Relaxed structures: Ge0.875Sn0.125/Si0.3125Ge0.6875 on Ge(001)

Each layer is strained to the substrate's lattice, and an alloy is one quasirandom cell.

A superlattice of the two layers (Ge77Si14Sn5), relaxed in r2SCAN:
96
Lattice="7.9903 0 0 0 7.9903 0 0 0 34.1275" pbc="T T T"
Ge 4.009 3.967 0.736
Ge 7.98 4.018 0.746
Ge 4.005 0.024 0.766
Ge 7.986 7.961 0.775
Ge 1.994 4.016 2.127
Ge 6.001 4 2.191
Ge 1.995 7.966 2.181
Ge 6.002 7.976 2.207
Ge 1.917 2.023 3.503
Ge 6.079 1.996 3.598
Ge 2.02 5.961 3.612
Ge 5.977 5.984 3.656
Ge 0.052 2.018 5.045
Ge 0.025 5.969 5.031
Sn 3.951 2.013 5.062
Ge 3.975 5.961 5.105
Ge 0.104 7.977 6.418
Ge 0.027 4.007 6.511
Ge 3.872 7.91 6.546
Ge 3.979 4.055 6.637
Sn 6.021 0.05 7.941
Ge 1.966 4.028 8.038
Ge 6.033 3.97 7.956
Ge 1.949 7.95 8.026
Ge 1.917 1.995 9.409
Ge 6.087 2.096 9.48
Ge 1.975 5.99 9.533
Sn 5.988 5.922 9.623
Ge 0.026 2.023 10.963
Sn 3.982 2.018 10.98
Ge 0.103 5.982 11.065
Ge 3.872 5.976 11.096
Ge 0.022 0.01 12.411
Ge 0.044 3.997 12.451
Ge 3.972 7.931 12.538
Ge 3.95 4.057 12.581
Ge 6.036 4.032 13.89
Ge 1.951 7.987 13.92
Ge 6.036 7.958 13.873
Ge 1.95 4.004 13.968
Ge 6.092 1.992 15.249
Ge 1.897 1.989 15.317
Ge 1.957 6.006 15.382
Ge 6.033 6.003 15.369
Sn 4.011 1.993 16.765
Ge 7.975 1.99 16.81
Ge 3.995 6.003 16.759
Ge -0.001 6.004 16.857
Si 0.016 0.012 18.221
Si 7.984 3.986 18.19
Ge 4.004 4.087 18.256
Ge 3.974 7.903 18.277
Ge 1.954 4.003 19.598
Ge 6.039 4.011 19.617
Si 1.961 7.984 19.595
Ge 6.028 7.977 19.614
Ge 2.014 1.967 20.996
Ge 5.976 1.994 21.026
Ge 1.96 6.025 20.989
Ge 6.028 5.998 21.04
Ge 0.005 1.966 22.433
Si 3.989 1.993 22.39
Ge 3.98 5.997 22.387
Ge 0.015 6.025 22.459
Ge 3.988 0.028 23.787
Ge 0.01 3.996 23.819
Ge 3.982 3.966 23.781
Si 0.007 7.989 23.825
Ge 1.972 0.006 25.213
Ge 2 3.988 25.235
Ge 5.989 4.015 25.209
Ge 6.018 7.967 25.185
Si 1.964 1.993 26.588
Ge 6.031 1.987 26.594
Si 2.017 5.996 26.578
Si 5.976 6.001 26.584
Ge 3.964 1.985 27.917
Si 3.991 6.002 27.895
Si 0.035 1.993 27.971
Ge 0.008 5.994 27.95
Si 0.036 0.025 29.316
Si 0.01 3.966 29.298
Ge 3.991 4.022 29.273
Ge 3.963 7.959 29.306
Ge 6.017 0.008 30.661
Ge 1.981 3.992 30.682
Ge 6.014 3.982 30.665
Si 1.979 7.989 30.683
Ge 2.024 1.966 32.09
Ge 5.97 1.99 32.103
Ge 1.993 6.02 32.063
Ge 6 5.995 32.055
Ge 0.001 1.986 33.5
Si 3.998 1.986 33.487
Ge 4.005 6 33.475
Ge 7.984 5.999 33.463
